Relaxed structures: Cmcm FeAl6(111) on Im-3m Li(110)

3 cells of FeAl6(111) on 17 of Li(110), with [10-1] along [3-35]; the film is strained by +1.0% and −1.0% in the plane and +0.2% along its normal. The learned potential PET-MAD placed the film on the substrate, for up to three pairs of terminations. DFT then relaxed up to 6 Å on each side of the interface, with the rest of the substrate held and the rest of the film rigid, and the same atoms of each slab alone.

The interface (108 Al, 18 Fe and 85 Li atoms), relaxed in r2SCAN+rVV10:
211
Lattice="-1.0028 11.3457 0 -13.0367 2.8364 0 0 0 35.84" pbc="T T F"
Li -0.009 0.017 6.563
Li -10.037 2.853 6.563
Li -7.028 2.853 6.563
Li -4.02 2.853 6.563
Li -1.012 2.853 6.563
Li -11.04 5.69 6.563
Li -8.031 5.69 6.563
Li -5.023 5.69 6.563
Li -2.014 5.69 6.563
Li -12.043 8.526 6.563
Li -9.034 8.526 6.563
Li -6.026 8.526 6.563
Li -3.017 8.526 6.563
Li -13.045 11.363 6.563
Li -10.037 11.363 6.563
Li -7.028 11.362 6.563
Li -4.02 11.363 6.563
Li -5.009 1.421 8.923
Li -2.001 1.421 8.923
Li -12.029 4.258 8.923
Li -9.021 4.258 8.923
Li -6.012 4.258 8.923
Li -3.004 4.258 8.923
Li -13.032 7.094 8.923
Li -10.023 7.094 8.923
Li -7.015 7.094 8.923
Li -4.006 7.094 8.923
Li -0.998 7.094 8.923
Li -11.026 9.931 8.923
Li -8.018 9.931 8.923
Li -5.009 9.931 8.923
Li -2.001 9.931 8.923
Li -12.029 12.767 8.923
Li -9.021 12.767 8.923
Li 0 0 11.339
Li -10.028 2.836 11.339
Li -7.02 2.836 11.339
Li -4.011 2.836 11.339
Li -1.003 2.836 11.339
Li -11.031 5.673 11.339
Li -8.023 5.673 11.339
Li -5.014 5.673 11.339
Li -2.006 5.673 11.339
Li -12.034 8.509 11.339
Li -9.025 8.509 11.339
Li -6.017 8.509 11.339
Li -3.009 8.509 11.339
Li -13.037 11.346 11.339
Li -10.028 11.346 11.339
Li -7.02 11.346 11.339
Li -4.011 11.346 11.339
Li -10.037 7.026 13.529
Li -4.998 9.775 13.484
Li -2.08 1.417 13.559
Li -8.977 4.333 13.664
Li -6.043 4.345 13.705
Li -3.914 7.028 13.678
Li -7.963 10.03 13.709
Li -5.051 1.411 13.829
Li -3.15 4.111 13.82
Li -6.961 7.134 13.772
Li -0.974 7.163 13.764
Li -9.096 12.773 13.803
Li -11.962 4.283 13.884
Li -12.041 12.738 13.872
Li -10.996 9.789 14.023
Li -2.08 10.081 13.96
Li -13.126 7.048 14.077
Li -8.82 8.256 15.81
Li -4.646 11.188 15.775
Li -6.707 2.883 15.998
Li -1.997 5.542 16.097
Li -4.968 5.785 16.102
Li -5.838 8.654 16.065
Li -9.615 3.197 16.156
Li -10.951 6.437 16.245
Li -3.242 8.494 16.213
Li -1.45 1.616 16.257
Li -7.967 5.636 16.338
Li -13.378 11.397 16.282
Li -12.461 2.767 16.506
Li -7.615 10.952 16.517
Li -10.345 11.434 16.512
Li -4.004 3.001 16.641
Li -12.331 8.745 16.689
Al -0.577 3.5 17.855
Al -3.173 10.703 17.975
Al -7.263 7.727 18.059
Al -9.792 9.097 18.091
Al -5.725 11.96 18.11
Al -11.206 4.731 18.17
Al -6.033 4.668 18.233
Al -1.899 7.447 18.267
Al -11.289 13.303 18.396
Al -7.207 1.927 18.453
Al -3.155 4.849 18.475
Al -4.645 7.121 18.565
Fe -5.327 9.547 18.631
Al -12.177 10.583 18.584
Fe -0.344 1.01 18.75
Al -8.663 4.199 18.666
Fe -9.369 6.617 18.681
Al -13.859 12.717 18.924
Al -2.474 1.971 18.957
Al -11.508 7.394 19.186
Al -7.52 10.257 19.249
Al -4.783 2.786 19.643
Al -9.813 11.354 19.606
Al -0.739 5.568 19.67
Al -3.462 8.869 20.135
Al -7.564 5.99 20.22
Al -11.702 3.17 20.418
Fe -6.873 3.603 20.425
Fe -2.834 6.447 20.423
Al -6.146 8.37 20.539
Fe -11.893 12.135 20.526
Al -13.231 5.463 20.596
Al -10.23 5.541 20.594
Al -9.144 8.192 20.647
Al -2.409 11.395 20.577
Al -5.173 11.03 20.67
Al -9.072 2.539 20.933
Al -2.628 3.955 20.939
Al -5.035 5.386 20.872
Al -11.564 9.608 20.941
Al -7.606 12.467 20.929
Al -0.992 8.123 21.011
Al -11.941 7.206 22.226
Al -7.932 10.05 22.219
Al -2.961 1.565 22.261
Al -5.365 2.967 22.311
Al -1.36 5.767 22.335
Al -10.363 11.46 22.333
Al -7.83 4.343 22.579
Al -6.743 7.028 22.645
Al -3.821 7.191 22.56
Al -2.723 9.857 22.634
Al -12.858 12.835 22.644
Al -10.741 4.2 22.69
Fe -1.085 3.321 22.842
Fe -10.097 8.979 22.849
Fe -6.103 11.824 22.855
Al -0.383 0.892 22.963
Al -9.406 6.561 22.988
Al -5.408 9.391 22.993
Al -3.217 4.107 23.542
Al -12.243 9.78 23.542
Al -8.232 12.616 23.542
Al -9.485 2.312 23.957
Al -5.474 5.148 23.957
Al -1.463 7.985 23.957
Al -12.291 5.533 24.502
Al -8.28 8.369 24.502
Al -4.268 11.205 24.502
Fe -11.615 3.099 24.622
Fe -7.604 5.936 24.622
Fe -3.592 8.772 24.622
Al -1.929 2.234 24.813
Al -10.955 7.907 24.813
Al -6.944 10.743 24.813
Al -4.86 2.071 24.909
Al -0.849 4.907 24.909
Al -9.874 10.58 24.909
Al -7.325 3.452 25.186
Al -3.314 6.288 25.186
Al -12.339 11.961 25.186
Al -9.759 4.85 25.269
Al -5.748 7.686 25.269
Al -1.737 10.523 25.269
Al -3.66 3.845 26.546
Al -12.686 9.518 26.546
Al -8.674 12.354 26.546
Al -10.13 2.439 26.587
Al -6.119 5.275 26.587
Al -2.108 8.111 26.587
Al -12.514 3.887 26.784
Al -8.502 6.723 26.784
Al -4.491 9.56 26.784
Al -2.441 0.882 26.882
Al -11.466 6.554 26.882
Al -7.455 9.391 26.882
Fe -5.855 2.761 27.086
Fe -1.844 5.598 27.086
Fe -10.87 11.271 27.086
Al -1.055 3.254 27.176
Al -10.081 8.927 27.176
Al -6.069 11.764 27.176
Al -7.913 3.56 27.929
Al -3.902 6.396 27.929
Al -12.927 12.069 27.929
Al -10.138 4.697 28.256
Al -6.127 7.534 28.256
Al -2.116 10.37 28.256
Fe -12.315 5.428 28.742
Fe -8.304 8.264 28.742
Fe -4.293 11.101 28.742
Al -4.071 2.081 28.952
Al -13.097 7.754 28.952
Al -9.086 10.59 28.952
Al -6.684 1.529 29.139
Al -5.526 4.404 29.072
Al -2.673 4.365 29.139
Al -1.515 7.24 29.072
Al -11.698 10.038 29.139
Al -10.541 12.913 29.072
Al -1.431 1.51 29.349
Al -10.456 7.183 29.349
Al -6.445 10.02 29.349
Al -11.883 3.073 29.353
Al -7.872 5.909 29.353
Al -3.861 8.746 29.353

The strained slab of Cmcm FeAl6(111) alone (108 Al and 18 Fe atoms), relaxed in r2SCAN+rVV10:
126
Lattice="-1.0028 11.3457 0 -13.0367 2.8364 0 0 0 25.6" pbc="T T F"
Al -0.803 3.35 7.114
Al -9.831 9.022 7.116
Al -5.821 11.858 7.116
Al -11.317 4.946 7.178
Al -7.307 7.785 7.176
Al -3.297 10.621 7.176
Al -7.221 1.973 7.448
Al -6.084 4.843 7.353
Al -3.209 4.805 7.449
Al -2.074 7.68 7.354
Al -12.237 10.477 7.449
Al -11.104 13.363 7.356
Al -8.741 4.303 7.645
Al -4.733 7.136 7.65
Al -13.761 12.808 7.655
Fe -0.399 0.995 7.797
Fe -9.424 6.669 7.798
Fe -5.414 9.504 7.797
Al -2.579 1.776 8.25
Al -11.604 7.445 8.255
Al -7.594 10.282 8.259
Al -4.844 2.82 8.562
Al -0.832 5.656 8.56
Al -9.859 11.334 8.552
Al -11.652 3.163 9.334
Al -7.636 5.999 9.329
Al -3.625 8.835 9.328
Fe -6.895 3.621 9.462
Fe -2.884 6.456 9.461
Fe -11.91 12.13 9.46
Al -13.256 5.386 9.73
Al -10.297 5.577 9.664
Al -9.242 8.219 9.732
Al -6.286 8.414 9.665
Al -5.233 11.057 9.731
Al -2.281 11.254 9.664
Al -9.076 2.54 9.93
Al -5.064 5.374 9.932
Al -1.052 8.209 9.932
Al -11.653 9.643 9.95
Al -2.63 3.97 9.95
Al -7.646 12.479 9.95
Al -2.953 1.573 11.264
Al -5.372 2.955 11.329
Al -1.36 5.792 11.329
Al -11.978 7.246 11.263
Al -7.966 10.082 11.264
Al -10.384 11.465 11.326
Al -7.856 4.325 11.631
Al -3.845 7.162 11.631
Al -12.87 12.834 11.631
Al -10.774 4.171 11.716
Al -6.763 7.007 11.716
Al -2.751 9.843 11.715
Fe -1.1 3.331 11.916
Fe -10.126 9.004 11.916
Fe -6.114 11.84 11.916
Al -0.418 0.882 12.044
Al -9.444 6.555 12.046
Al -5.432 9.392 12.046
Al -3.243 4.106 12.589
Al -12.269 9.779 12.589
Al -8.258 12.615 12.589
Al -9.511 2.311 13.004
Al -5.5 5.148 13.004
Al -1.489 7.984 13.004
Al -12.317 5.532 13.549
Al -8.306 8.368 13.549
Al -4.295 11.205 13.549
Fe -11.641 3.098 13.669
Fe -7.63 5.935 13.669
Fe -3.618 8.771 13.669
Al -1.955 2.233 13.86
Al -10.981 7.906 13.86
Al -6.97 10.742 13.86
Al -4.886 2.07 13.956
Al -0.875 4.907 13.956
Al -9.9 10.579 13.956
Al -7.351 3.451 14.232
Al -3.34 6.287 14.232
Al -12.365 11.96 14.232
Al -9.785 4.849 14.316
Al -5.774 7.686 14.316
Al -1.763 10.522 14.316
Al -10.156 2.438 15.634
Al -3.686 3.845 15.593
Al -6.145 5.274 15.634
Al -2.134 8.111 15.634
Al -12.712 9.517 15.593
Al -8.7 12.354 15.593
Al -12.54 3.886 15.831
Al -8.528 6.723 15.831
Al -4.517 9.559 15.831
Al -2.467 0.881 15.929
Al -11.492 6.554 15.929
Al -7.481 9.39 15.929
Fe -5.881 2.761 16.133
Fe -1.87 5.597 16.133
Fe -10.896 11.27 16.133
Al -1.081 3.254 16.223
Al -10.107 8.927 16.223
Al -6.095 11.763 16.223
Al -7.939 3.559 16.976
Al -3.928 6.396 16.976
Al -12.953 12.069 16.976
Al -10.164 4.697 17.303
Al -6.153 7.533 17.303
Al -2.142 10.369 17.303
Fe -12.341 5.427 17.789
Fe -8.33 8.263 17.789
Fe -4.319 11.1 17.789
Al -4.098 2.08 17.999
Al -13.123 7.753 17.999
Al -9.112 10.589 17.999
Al -5.552 4.403 18.119
Al -1.541 7.239 18.119
Al -10.567 12.912 18.119
Al -6.71 1.528 18.186
Al -2.699 4.365 18.186
Al -11.724 10.037 18.186
Al -1.457 1.51 18.396
Al -11.909 3.072 18.4
Al -7.898 5.908 18.4
Al -10.482 7.182 18.396
Al -3.887 8.745 18.4
Al -6.471 10.019 18.396
